Relaxed structures from a DFT study of BuSH adsorbed on bare NiSi(010), in the setting Pnma, whose b is the shortest axis

They can include metastable forms and reference structures, such as a clean host or a free molecule. Learned potentials proposed many of the starting structures, and made any amorphous part.

A slab (C4H10Ni40SSi40), relaxed in r2SCAN+rVV10 with the first 32 atoms held:
95
Lattice="10.1792 0 0 0 11.0949 0 0 0 28" pbc="T T F"
Si 4.181 0.468 5
Si 9.271 0.468 5
Si 1.636 2.305 5
Si 6.726 2.305 5
Ni 5.048 3.819 5
Ni 10.138 3.819 5
Ni 2.503 4.502 5
Ni 7.593 4.502 5
Si 4.181 6.016 5
Si 9.271 6.016 5
Si 1.636 7.853 5
Si 6.726 7.853 5
Ni 5.048 9.367 5
Ni 10.138 9.367 5
Ni 2.503 10.049 5
Ni 7.593 10.049 5
Ni 2.586 1.046 6.674
Ni 7.676 1.046 6.674
Ni 0.041 1.728 6.674
Ni 5.131 1.728 6.674
Si 3.453 3.242 6.674
Si 8.543 3.242 6.674
Si 0.908 5.079 6.674
Si 5.998 5.079 6.674
Ni 2.586 6.593 6.674
Ni 7.676 6.593 6.674
Ni 0.041 7.276 6.674
Ni 5.131 7.276 6.674
Si 3.453 8.79 6.674
Si 8.543 8.79 6.674
Si 0.908 10.627 6.674
Si 5.998 10.627 6.674
Si 4.184 5.857 8.209
Si 9.264 5.869 8.207
Si 1.633 8.014 8.201
Si 6.73 8.005 8.211
Ni 10.101 9.459 8.337
Si 4.172 0.553 8.414
Si 9.257 0.565 8.428
Si 1.611 2.208 8.405
Si 6.715 2.206 8.423
Ni 5.033 3.726 8.369
Ni 10.116 3.733 8.38
Ni 2.474 4.395 8.389
Ni 7.561 4.412 8.351
Ni 5.021 9.453 8.352
Ni 2.48 10.141 8.386
Ni 7.573 10.137 8.365
Ni 2.587 6.615 9.64
Ni 7.678 6.621 9.668
Ni 0.035 7.277 9.651
Ni 5.137 7.254 9.661
Si 5.982 5.15 9.924
Si 0.868 5.184 9.913
Si 3.438 8.707 9.92
Si 8.526 8.743 9.936
Ni 2.532 1.068 10.194
Ni 7.638 1.09 10.24
Ni 5.093 1.665 10.228
Si 3.49 3.285 10.179
Si 8.565 3.305 10.163
Si 0.886 10.544 10.167
Si 6.045 10.539 10.171
Ni 10.171 1.666 10.256
Ni 2.46 4.918 11.488
Ni 7.566 4.913 11.524
Ni 5.014 8.933 11.536
Si 4.128 0.006 11.604
Si 1.577 2.734 11.591
Si 6.676 2.726 11.644
Ni 4.98 4.161 11.607
Ni 10.058 4.194 11.606
Si 4.267 6.381 11.602
Si 9.345 6.43 11.606
Si 1.733 7.471 11.599
Si 6.827 7.482 11.616
Ni 10.095 8.931 11.57
Ni 2.416 9.701 11.579
Ni 7.53 9.706 11.631
Si 9.231 0.053 11.731
H 9.724 3.494 13.564
S 2.118 1.948 13.723
H 1.173 0.974 13.774
H 7.617 4.768 14.29
H 1.795 4.121 14.519
C 9.972 3.296 14.626
C 1.293 3.188 14.796
H 9.49 2.341 14.863
H 9.868 5.362 15.188
C 7.883 4.535 15.325
C 9.393 4.419 15.478
H 7.385 3.599 15.588
H 1.571 2.933 15.82
H 7.481 5.326 15.96
H 9.654 4.247 16.529

A slab (C4H10Ni40SSi40), relaxed in r2SCAN+rVV10 with the first 32 atoms held:
95
Lattice="10.1792 0 0 0 11.0949 0 0 0 28" pbc="T T F"
Si 4.181 0.468 5
Si 9.271 0.468 5
Si 1.636 2.305 5
Si 6.726 2.305 5
Ni 5.048 3.819 5
Ni 10.138 3.819 5
Ni 2.503 4.502 5
Ni 7.593 4.502 5
Si 4.181 6.016 5
Si 9.271 6.016 5
Si 1.636 7.853 5
Si 6.726 7.853 5
Ni 5.048 9.367 5
Ni 10.138 9.367 5
Ni 2.503 10.049 5
Ni 7.593 10.049 5
Ni 2.586 1.046 6.674
Ni 7.676 1.046 6.674
Ni 0.041 1.728 6.674
Ni 5.131 1.728 6.674
Si 3.453 3.242 6.674
Si 8.543 3.242 6.674
Si 0.908 5.079 6.674
Si 5.998 5.079 6.674
Ni 2.586 6.593 6.674
Ni 7.676 6.593 6.674
Ni 0.041 7.276 6.674
Ni 5.131 7.276 6.674
Si 3.453 8.79 6.674
Si 8.543 8.79 6.674
Si 0.908 10.627 6.674
Si 5.998 10.627 6.674
Si 4.184 5.853 8.193
Si 9.272 5.858 8.202
Si 1.633 8.015 8.201
Si 6.717 8.018 8.206
Ni 2.467 4.414 8.33
Si 4.158 0.567 8.406
Si 9.273 0.565 8.425
Si 1.617 2.221 8.404
Si 6.717 2.214 8.416
Ni 5.031 3.729 8.378
Ni 10.113 3.731 8.366
Ni 7.565 4.409 8.359
Ni 5.003 9.475 8.399
Ni 10.114 9.465 8.373
Ni 2.481 10.138 8.372
Ni 7.584 10.144 8.359
Ni 2.58 6.597 9.618
Ni 7.677 6.615 9.643
Ni 0.042 7.247 9.649
Ni 5.107 7.262 9.637
Si 0.893 5.133 9.926
Si 5.975 5.166 9.917
Si 8.52 8.713 9.922
Si 3.356 8.707 9.985
Ni 2.536 1.131 10.207
Ni 7.649 1.106 10.228
Ni 0.015 1.666 10.248
Ni 5.08 1.692 10.211
Si 3.456 3.342 10.16
Si 8.593 3.32 10.18
Si 1.013 10.51 10.222
Si 6.105 10.548 10.173
Si 4.095 11.047 11.424
Ni 7.556 4.938 11.526
Ni 5.036 8.943 11.483
Ni 10.102 8.921 11.529
Si 9.23 0.016 11.616
Si 6.677 2.755 11.617
Ni 4.972 4.171 11.59
Ni 10.073 4.185 11.628
Ni 2.467 4.96 11.556
Si 4.293 6.399 11.601
Si 9.355 6.405 11.61
Si 1.689 7.376 11.571
Si 6.817 7.443 11.604
Ni 7.542 9.661 11.647
Si 1.6 2.755 11.683
Ni 2.431 9.595 11.854
H 1.133 0.138 13.803
H 3.632 0.857 13.916
S 1.99 10.203 13.99
H 6.007 0.548 14.094
H 4.681 9.553 14.119
H 7.188 9.462 14.431
C 3.386 0.09 14.66
C 4.579 10.282 14.934
C 5.877 11.079 15.028
C 7.086 10.183 15.249
H 8.01 10.763 15.293
H 3.038 0.59 15.566
H 5.802 0.729 15.828
H 4.41 9.708 15.85
H 6.998 9.616 16.179

A slab (C4H10Ni40SSi40), relaxed in r2SCAN+rVV10 with the first 32 atoms held:
95
Lattice="10.1792 0 0 0 11.0949 0 0 0 28" pbc="T T F"
Si 4.181 0.468 5
Si 9.271 0.468 5
Si 1.636 2.305 5
Si 6.726 2.305 5
Ni 5.048 3.819 5
Ni 10.138 3.819 5
Ni 2.503 4.502 5
Ni 7.593 4.502 5
Si 4.181 6.016 5
Si 9.271 6.016 5
Si 1.636 7.853 5
Si 6.726 7.853 5
Ni 5.048 9.367 5
Ni 10.138 9.367 5
Ni 2.503 10.049 5
Ni 7.593 10.049 5
Ni 2.586 1.046 6.674
Ni 7.676 1.046 6.674
Ni 0.041 1.728 6.674
Ni 5.131 1.728 6.674
Si 3.453 3.242 6.674
Si 8.543 3.242 6.674
Si 0.908 5.079 6.674
Si 5.998 5.079 6.674
Ni 2.586 6.593 6.674
Ni 7.676 6.593 6.674
Ni 0.041 7.276 6.674
Ni 5.131 7.276 6.674
Si 3.453 8.79 6.674
Si 8.543 8.79 6.674
Si 0.908 10.627 6.674
Si 5.998 10.627 6.674
Si 9.278 5.848 8.192
Si 4.177 5.856 8.197
Si 1.627 8.017 8.205
Si 6.723 8.025 8.194
Ni 7.562 4.407 8.343
Si 4.178 0.564 8.419
Si 9.251 0.568 8.411
Si 1.625 2.208 8.417
Si 6.708 2.215 8.406
Ni 5.024 3.729 8.37
Ni 10.121 3.724 8.375
Ni 2.47 4.407 8.359
Ni 5.023 9.469 8.374
Ni 10.093 9.474 8.395
Ni 2.49 10.143 8.359
Ni 7.572 10.143 8.374
Ni 2.583 6.612 9.646
Ni 7.672 6.604 9.6
Ni 0.018 7.26 9.635
Ni 5.13 7.252 9.636
Si 5.976 5.149 9.913
Si 0.878 5.161 9.925
Si 3.425 8.71 9.914
Si 8.454 8.716 9.989
Ni 2.554 1.103 10.23
Ni 7.63 1.125 10.217
Ni 5.096 1.666 10.237
Ni 10.171 1.674 10.233
Si 3.493 3.319 10.174
Si 8.588 3.344 10.171
Si 0.998 10.544 10.174
Si 6.116 10.503 10.23
Ni 2.465 4.937 11.53
Ni 7.562 4.968 11.531
Ni 5.01 8.912 11.519
Ni 10.132 8.928 11.495
Si 9.19 11.036 11.484
Si 4.142 0.009 11.602
Si 1.593 2.754 11.626
Si 6.674 2.787 11.598
Ni 4.972 4.202 11.616
Ni 10.071 4.188 11.63
Si 4.256 6.421 11.604
Si 9.383 6.417 11.606
Si 1.737 7.443 11.616
Si 6.776 7.363 11.552
Ni 2.453 9.663 11.636
Ni 7.521 9.578 11.875
H 8.631 1.32 13.639
H 6.199 0.948 13.859
H 9.58 3.603 14.038
S 7.161 9.845 14.084
H 5.873 9.456 14.198
C 6.885 0.491 14.579
C 8.195 1.254 14.646
H 7.198 3.16 14.612
C 9.266 3.501 15.085
C 7.996 2.67 15.181
H 8.919 0.714 15.265
H 9.12 4.508 15.478
H 6.402 0.458 15.558
H 10.092 3.037 15.629
H 7.654 2.619 16.22

A slab (C4H10Ni40SSi40), relaxed in r2SCAN+rVV10 with the first 32 atoms held:
95
Lattice="10.1792 0 0 0 11.0949 0 0 0 28" pbc="T T F"
Si 4.181 0.468 5
Si 9.271 0.468 5
Si 1.636 2.305 5
Si 6.726 2.305 5
Ni 5.048 3.819 5
Ni 10.138 3.819 5
Ni 2.503 4.502 5
Ni 7.593 4.502 5
Si 4.181 6.016 5
Si 9.271 6.016 5
Si 1.636 7.853 5
Si 6.726 7.853 5
Ni 5.048 9.367 5
Ni 10.138 9.367 5
Ni 2.503 10.049 5
Ni 7.593 10.049 5
Ni 2.586 1.046 6.674
Ni 7.676 1.046 6.674
Ni 0.041 1.728 6.674
Ni 5.131 1.728 6.674
Si 3.453 3.242 6.674
Si 8.543 3.242 6.674
Si 0.908 5.079 6.674
Si 5.998 5.079 6.674
Ni 2.586 6.593 6.674
Ni 7.676 6.593 6.674
Ni 0.041 7.276 6.674
Ni 5.131 7.276 6.674
Si 3.453 8.79 6.674
Si 8.543 8.79 6.674
Si 0.908 10.627 6.674
Si 5.998 10.627 6.674
Si 4.184 5.861 8.208
Si 9.27 5.852 8.198
Si 1.639 8.014 8.208
Si 6.719 8.004 8.204
Ni 7.556 4.408 8.337
Si 4.17 0.57 8.424
Si 9.246 0.566 8.405
Si 1.629 2.218 8.417
Si 6.711 2.208 8.428
Ni 5.028 3.731 8.364
Ni 10.116 3.726 8.388
Ni 2.476 4.414 8.353
Ni 5.016 9.459 8.351
Ni 10.108 9.476 8.392
Ni 2.489 10.143 8.367
Ni 7.571 10.137 8.379
Ni 7.67 6.592 9.639
Ni 0.042 7.254 9.637
Ni 2.592 6.617 9.658
Ni 5.13 7.249 9.661
Si 5.981 5.127 9.933
Si 0.894 5.163 9.918
Si 3.435 8.722 9.924
Si 8.502 8.686 9.915
Ni 2.552 1.108 10.232
Ni 5.093 1.681 10.244
Ni 10.168 1.704 10.195
Si 3.504 3.33 10.172
Si 8.522 3.323 10.167
Si 0.952 10.582 10.185
Si 6.02 10.562 10.167
Ni 7.627 1.106 10.252
Ni 2.47 4.939 11.534
Ni 10.096 8.948 11.49
Ni 5.02 8.951 11.523
Si 9.211 0.036 11.589
Si 1.585 2.77 11.602
Ni 4.986 4.168 11.632
Ni 10.052 4.17 11.576
Ni 7.552 4.943 11.565
Si 4.282 6.392 11.614
Si 9.368 6.402 11.599
Si 6.792 7.431 11.587
Si 1.723 7.485 11.602
Ni 2.438 9.703 11.615
Ni 7.514 9.669 11.613
Si 4.138 0.041 11.659
Si 6.686 2.724 11.727
H 7.206 10.267 13.524
S 9.706 0.897 13.702
H 8.788 1.901 13.657
H 6.848 0.592 14.491
C 7.33 10.704 14.537
H 7.249 7.94 14.618
H 9.35 9.917 14.708
C 8.808 10.858 14.83
H 5.563 9.743 15.223
C 6.611 9.798 15.532
C 7.193 8.392 15.612
H 8.987 0.14 15.841
H 8.199 8.387 16.037
H 6.572 7.749 16.236
H 6.62 10.269 16.522

A slab (C4H10Ni40SSi40), relaxed in r2SCAN+rVV10 with the first 32 atoms held:
95
Lattice="10.1792 0 0 0 11.0949 0 0 0 28" pbc="T T F"
Si 4.181 0.468 5
Si 9.271 0.468 5
Si 1.636 2.305 5
Si 6.726 2.305 5
Ni 5.048 3.819 5
Ni 10.138 3.819 5
Ni 2.503 4.502 5
Ni 7.593 4.502 5
Si 4.181 6.016 5
Si 9.271 6.016 5
Si 1.636 7.853 5
Si 6.726 7.853 5
Ni 5.048 9.367 5
Ni 10.138 9.367 5
Ni 2.503 10.049 5
Ni 7.593 10.049 5
Ni 2.586 1.046 6.674
Ni 7.676 1.046 6.674
Ni 0.041 1.728 6.674
Ni 5.131 1.728 6.674
Si 3.453 3.242 6.674
Si 8.543 3.242 6.674
Si 0.908 5.079 6.674
Si 5.998 5.079 6.674
Ni 2.586 6.593 6.674
Ni 7.676 6.593 6.674
Ni 0.041 7.276 6.674
Ni 5.131 7.276 6.674
Si 3.453 8.79 6.674
Si 8.543 8.79 6.674
Si 0.908 10.627 6.674
Si 5.998 10.627 6.674
Si 4.177 5.828 8.184
Si 9.268 5.846 8.19
Si 1.63 8.033 8.182
Si 6.725 8.033 8.193
Si 4.166 0.566 8.407
Si 9.265 0.579 8.439
Si 1.621 2.197 8.422
Si 6.715 2.207 8.416
Ni 5.023 3.714 8.39
Ni 10.121 3.72 8.37
Ni 2.465 4.385 8.374
Ni 7.559 4.4 8.36
Ni 5.012 9.479 8.377
Ni 10.104 9.474 8.358
Ni 2.484 10.15 8.366
Ni 7.575 10.153 8.376
Ni 2.579 6.614 9.588
Ni 7.674 6.615 9.617
Ni 0.037 7.262 9.614
Ni 5.122 7.253 9.591
Si 0.88 5.162 9.904
Si 5.968 5.171 9.909
Si 3.414 8.705 9.911
Si 8.515 8.716 9.91
Ni 2.569 1.078 10.211
Ni 7.636 1.093 10.231
Ni 5.084 1.697 10.197
Si 3.413 3.279 10.212
Si 8.612 3.305 10.168
Si 0.974 10.554 10.18
Si 5.998 10.577 10.193
Ni 0.025 1.673 10.272
Ni 7.578 4.932 11.482
Ni 2.446 4.961 11.5
Ni 5.005 8.907 11.479
Ni 10.117 8.935 11.496
Si 9.233 0.027 11.617
Si 6.664 2.772 11.562
Ni 4.954 4.182 11.572
Ni 10.081 4.197 11.602
Si 4.257 6.424 11.562
Si 9.368 6.425 11.586
Si 1.724 7.429 11.567
Si 6.816 7.47 11.569
Ni 2.455 9.666 11.633
Ni 7.522 9.702 11.591
Si 4.154 0.087 11.723
Si 1.586 2.676 11.774
H 1.935 2.124 13.117
H 2.28 10.118 13.555
S 4.639 0.78 13.699
H 4.662 9.528 14.264
C 2.618 10.15 14.619
C 4.117 10.395 14.652
H 2.709 8.013 14.799
H 2.087 11.007 15.046
H 1.127 8.698 15.106
C 2.196 8.848 15.29
H 4.463 10.585 15.67
C 2.47 8.82 16.789
H 3.538 8.866 17.007
H 2.086 7.902 17.237
H 1.99 9.663 17.291

A slab (C4H10Ni40SSi40), relaxed in r2SCAN+rVV10 with the first 32 atoms held:
95
Lattice="10.1792 0 0 0 11.0949 0 0 0 28" pbc="T T F"
Si 4.181 0.468 5
Si 9.271 0.468 5
Si 1.636 2.305 5
Si 6.726 2.305 5
Ni 5.048 3.819 5
Ni 10.138 3.819 5
Ni 2.503 4.502 5
Ni 7.593 4.502 5
Si 4.181 6.016 5
Si 9.271 6.016 5
Si 1.636 7.853 5
Si 6.726 7.853 5
Ni 5.048 9.367 5
Ni 10.138 9.367 5
Ni 2.503 10.049 5
Ni 7.593 10.049 5
Ni 2.586 1.046 6.674
Ni 7.676 1.046 6.674
Ni 0.041 1.728 6.674
Ni 5.131 1.728 6.674
Si 3.453 3.242 6.674
Si 8.543 3.242 6.674
Si 0.908 5.079 6.674
Si 5.998 5.079 6.674
Ni 2.586 6.593 6.674
Ni 7.676 6.593 6.674
Ni 0.041 7.276 6.674
Ni 5.131 7.276 6.674
Si 3.453 8.79 6.674
Si 8.543 8.79 6.674
Si 0.908 10.627 6.674
Si 5.998 10.627 6.674
Si 9.25 0.491 8.345
Ni 5.041 3.77 8.347
Ni 10.125 3.777 8.341
Si 9.272 5.935 8.274
Si 4.179 5.957 8.288
Si 1.642 7.927 8.281
Si 6.7 7.93 8.264
Ni 5.029 9.413 8.343
Si 4.181 0.527 8.404
Si 6.72 2.247 8.389
Si 1.649 2.27 8.37
Ni 7.569 4.447 8.366
Ni 2.489 4.457 8.367
Ni 10.126 9.407 8.359
Ni 2.501 10.096 8.354
Ni 7.576 10.094 8.36
Ni 7.656 6.602 9.795
Ni 0.052 7.261 9.845
Ni 2.587 6.599 9.863
Ni 5.13 7.263 9.893
Si 8.525 8.724 9.946
Ni 0.025 1.721 10.004
Si 0.88 5.137 9.958
Si 5.949 5.126 9.955
Si 3.459 8.759 9.975
Ni 7.683 1.074 10.148
Si 3.487 3.235 10.075
Si 8.525 3.224 10.095
Si 0.935 10.621 10.079
Si 6.029 10.608 10.084
Ni 2.572 1.08 10.153
Ni 5.149 1.697 10.18
Ni 10.033 4.039 11.539
Ni 2.442 4.597 11.496
Ni 7.533 4.676 11.453
Ni 5.055 9.2 11.543
Ni 10.119 9.172 11.485
Ni 7.591 9.905 11.548
Si 9.33 0.242 11.632
Ni 4.981 3.984 11.565
Si 4.159 6.126 11.642
Si 9.214 6.22 11.624
Si 6.846 7.742 11.627
Si 1.732 7.768 11.626
Ni 2.481 9.921 11.566
Si 4.207 0.229 11.654
Si 1.502 2.488 11.654
Si 6.714 2.518 11.772
H 6.985 1.919 13.117
S 0.203 1.431 13.292
H 1.836 10.806 13.596
H 9.771 9.782 14.107
C 1.114 0.183 14.283
H 1.738 8.742 14.88
C 0.201 10.238 14.9
H 1.676 0.751 15.029
H 9.75 7.556 15.253
C 1.005 9.14 15.591
H 9.684 10.709 15.601
C 0.11 8.014 16.087
H 1.576 9.568 16.421
H 0.691 7.233 16.578
H 9.548 8.382 16.8

A slab (C4H10Ni40SSi40), relaxed in r2SCAN+rVV10 with the first 32 atoms held:
95
Lattice="10.1792 0 0 0 11.0949 0 0 0 28" pbc="T T F"
Si 4.181 0.468 5
Si 9.271 0.468 5
Si 1.636 2.305 5
Si 6.726 2.305 5
Ni 5.048 3.819 5
Ni 10.138 3.819 5
Ni 2.503 4.502 5
Ni 7.593 4.502 5
Si 4.181 6.016 5
Si 9.271 6.016 5
Si 1.636 7.853 5
Si 6.726 7.853 5
Ni 5.048 9.367 5
Ni 10.138 9.367 5
Ni 2.503 10.049 5
Ni 7.593 10.049 5
Ni 2.586 1.046 6.674
Ni 7.676 1.046 6.674
Ni 0.041 1.728 6.674
Ni 5.131 1.728 6.674
Si 3.453 3.242 6.674
Si 8.543 3.242 6.674
Si 0.908 5.079 6.674
Si 5.998 5.079 6.674
Ni 2.586 6.593 6.674
Ni 7.676 6.593 6.674
Ni 0.041 7.276 6.674
Ni 5.131 7.276 6.674
Si 3.453 8.79 6.674
Si 8.543 8.79 6.674
Si 0.908 10.627 6.674
Si 5.998 10.627 6.674
Si 9.249 0.49 8.345
Ni 5.042 3.77 8.345
Ni 10.124 3.778 8.339
Si 9.271 5.937 8.275
Si 4.181 5.956 8.287
Si 1.64 7.928 8.28
Si 6.701 7.928 8.265
Ni 5.03 9.412 8.341
Si 4.183 0.525 8.403
Si 6.72 2.246 8.39
Si 1.649 2.271 8.368
Ni 7.569 4.446 8.367
Ni 2.489 4.457 8.368
Ni 10.125 9.407 8.361
Ni 2.501 10.097 8.354
Ni 7.576 10.093 8.361
Ni 7.657 6.602 9.8
Ni 0.05 7.263 9.85
Ni 2.588 6.599 9.858
Ni 5.13 7.263 9.892
Ni 0.025 1.72 10.001
Si 0.879 5.137 9.958
Si 5.949 5.126 9.956
Si 8.524 8.726 9.95
Si 3.464 8.762 9.972
Ni 2.574 1.077 10.145
Ni 7.682 1.071 10.149
Si 3.492 3.232 10.071
Si 8.525 3.221 10.094
Si 0.932 10.625 10.078
Si 6.026 10.605 10.088
Ni 5.149 1.693 10.181
Ni 10.036 4.031 11.538
Ni 2.446 4.595 11.489
Ni 7.532 4.671 11.453
Ni 5.051 9.199 11.549
Ni 10.12 9.179 11.489
Si 9.324 0.243 11.638
Si 1.514 2.487 11.644
Ni 4.981 3.983 11.565
Si 4.158 6.128 11.642
Si 9.214 6.21 11.623
Si 6.842 7.742 11.63
Si 1.732 7.775 11.61
Ni 2.48 9.924 11.561
Ni 7.589 9.904 11.554
Si 4.202 0.232 11.664
Si 6.712 2.514 11.773
H 6.981 1.916 13.119
S 0.179 1.485 13.264
H 1.586 10.704 13.722
C 1.007 0.28 14.372
H 9.483 10.086 14.556
H 0.676 7.949 14.825
H 2.205 8.818 14.882
H 1.703 0.866 14.977
C 10.17 10.627 15.218
C 1.361 8.483 15.489
H 9.571 0.256 15.778
H 1.747 7.768 16.217
C 0.651 9.639 16.182
H 10.051 9.245 16.84
H 1.353 10.179 16.828

A slab (C4H10Ni40SSi40), relaxed in rev-vdW-DF2 with the first 32 atoms held:
95
Lattice="10.2708 0 0 0 11.1947 0 0 0 28.252" pbc="T T F"
Si 4.219 0.472 5.045
Si 9.354 0.472 5.045
Si 1.651 2.326 5.045
Si 6.787 2.326 5.045
Ni 5.093 3.853 5.045
Ni 10.229 3.853 5.045
Ni 2.526 4.543 5.045
Ni 7.661 4.543 5.045
Si 4.219 6.07 5.045
Si 9.354 6.07 5.045
Si 1.651 7.924 5.045
Si 6.787 7.924 5.045
Ni 5.093 9.451 5.045
Ni 10.229 9.451 5.045
Ni 2.526 10.139 5.045
Ni 7.661 10.139 5.045
Ni 2.609 1.055 6.734
Ni 7.745 1.055 6.734
Ni 0.041 1.744 6.734
Ni 5.177 1.744 6.734
Si 3.484 3.271 6.734
Si 8.62 3.271 6.734
Si 0.916 5.125 6.734
Si 6.052 5.125 6.734
Ni 2.609 6.652 6.734
Ni 7.745 6.652 6.734
Ni 0.041 7.341 6.734
Ni 5.177 7.341 6.734
Si 3.484 8.869 6.734
Si 8.62 8.869 6.734
Si 0.916 10.723 6.734
Si 6.052 10.723 6.734
Si 4.204 5.928 8.283
Si 9.353 5.922 8.279
Si 1.63 8.068 8.292
Si 6.773 8.077 8.28
Ni 5.068 3.772 8.436
Ni 10.21 3.769 8.442
Ni 7.631 4.45 8.41
Ni 2.494 4.452 8.427
Ni 5.069 9.549 8.442
Ni 2.51 10.224 8.423
Ni 7.637 10.222 8.44
Si 4.202 0.564 8.488
Si 9.318 0.569 8.482
Si 1.623 2.232 8.486
Si 6.754 2.235 8.479
Ni 10.183 9.552 8.46
Ni 7.74 6.667 9.716
Ni 2.606 6.679 9.769
Ni 0.017 7.321 9.765
Ni 5.174 7.312 9.757
Si 0.902 5.197 10.006
Si 6.043 5.184 9.996
Si 3.468 8.802 9.997
Si 8.544 8.808 10.074
Si 3.522 3.341 10.245
Si 8.653 3.369 10.243
Si 1 10.646 10.239
Ni 2.577 1.106 10.299
Ni 7.697 1.127 10.298
Ni 5.142 1.686 10.309
Ni 10.26 1.696 10.303
Si 6.163 10.603 10.301
Ni 2.489 4.932 11.632
Ni 7.628 4.986 11.641
Ni 5.054 9.031 11.622
Ni 10.225 9.06 11.601
Si 9.287 11.188 11.616
Si 4.182 0.051 11.72
Si 1.612 2.73 11.739
Si 6.736 2.775 11.718
Ni 5.023 4.206 11.701
Ni 10.172 4.178 11.702
Si 4.296 6.428 11.725
Si 9.487 6.409 11.735
Si 6.843 7.472 11.671
Si 1.757 7.568 11.739
Ni 2.481 9.793 11.719
Ni 7.596 9.707 11.957
H 8.739 1.308 13.813
H 6.272 0.979 13.968
S 7.222 9.952 14.189
H 9.751 3.579 14.284
H 5.917 9.571 14.276
C 6.943 0.504 14.705
H 7.311 3.193 14.719
C 8.262 1.254 14.812
C 8.07 2.68 15.337
C 9.368 3.482 15.316
H 8.963 0.702 15.463
H 6.431 0.462 15.678
H 9.219 4.5 15.706
H 10.153 2.996 15.915
H 7.664 2.639 16.363

A slab (C4H10Ni40SSi40), relaxed in vdW-DF2 with the first 32 atoms held:
95
Lattice="10.5823 0 0 0 11.5342 0 0 0 29.1088" pbc="T T F"
Si 4.347 0.486 5.198
Si 9.638 0.486 5.198
Si 1.701 2.396 5.198
Si 6.992 2.396 5.198
Ni 5.248 3.97 5.198
Ni 10.54 3.97 5.198
Ni 2.602 4.68 5.198
Ni 7.894 4.68 5.198
Si 4.347 6.254 5.198
Si 9.638 6.254 5.198
Si 1.701 8.164 5.198
Si 6.992 8.164 5.198
Ni 5.248 9.738 5.198
Ni 10.54 9.738 5.198
Ni 2.602 10.447 5.198
Ni 7.894 10.447 5.198
Ni 2.688 1.087 6.938
Ni 7.98 1.087 6.938
Ni 0.043 1.796 6.938
Ni 5.334 1.796 6.938
Si 3.59 3.37 6.938
Si 8.881 3.37 6.938
Si 0.944 5.28 6.938
Si 6.236 5.28 6.938
Ni 2.688 6.854 6.938
Ni 7.98 6.854 6.938
Ni 0.043 7.564 6.938
Ni 5.334 7.564 6.938
Si 3.59 9.138 6.938
Si 8.881 9.138 6.938
Si 0.944 11.048 6.938
Si 6.236 11.048 6.938
Si 4.325 0.467 8.645
Si 9.585 0.468 8.639
Si 1.672 2.416 8.644
Si 4.309 6.219 8.625
Si 9.607 6.231 8.644
Si 1.654 8.196 8.639
Si 6.962 8.202 8.637
Ni 2.609 10.429 8.644
Si 6.957 2.406 8.652
Ni 5.251 3.993 8.662
Ni 10.545 4 8.663
Ni 2.604 4.646 8.668
Ni 7.898 4.645 8.657
Ni 5.258 9.777 8.682
Ni 10.528 9.779 8.687
Ni 7.892 10.421 8.666
Ni 2.654 6.908 10.35
Ni 7.945 6.904 10.334
Ni 5.293 7.512 10.329
Ni 2.671 1.136 10.381
Ni 7.95 1.142 10.418
Ni 0.011 1.748 10.353
Ni 5.312 1.725 10.397
Si 3.622 3.32 10.402
Si 8.912 3.349 10.402
Si 0.958 5.339 10.387
Si 6.258 5.326 10.379
Ni 10.574 7.525 10.379
Si 3.598 9.093 10.371
Si 1.011 11.078 10.389
Si 8.845 9.121 10.468
Si 6.335 11.046 10.465
Ni 5.218 4.026 11.922
Ni 10.53 4.007 11.922
Ni 2.581 4.67 11.906
Ni 7.877 4.692 11.925
Ni 5.219 9.717 11.906
Ni 10.553 9.733 11.898
Ni 2.593 10.395 11.945
Si 9.653 0.307 11.95
Si 6.964 2.565 12.034
Si 4.329 0.342 12.065
Si 1.694 2.521 12.061
Si 4.326 6.165 12.055
Si 9.638 6.154 12.086
Si 1.71 8.244 12.074
Si 6.933 8.172 12.055
Ni 7.873 10.354 12.217
H 9.352 1.446 14.501
H 6.814 1.35 14.664
S 7.633 10.582 14.667
H 6.331 10.246 14.818
H 10.578 3.646 15.028
H 8.075 3.48 15.243
C 7.466 0.794 15.341
C 8.839 1.466 15.47
C 8.724 2.934 15.937
C 10.095 3.633 16.009
H 9.466 0.898 16.166
H 6.976 0.701 16.311
H 9.99 4.669 16.34
H 0.182 3.12 16.706
H 8.236 2.967 16.918
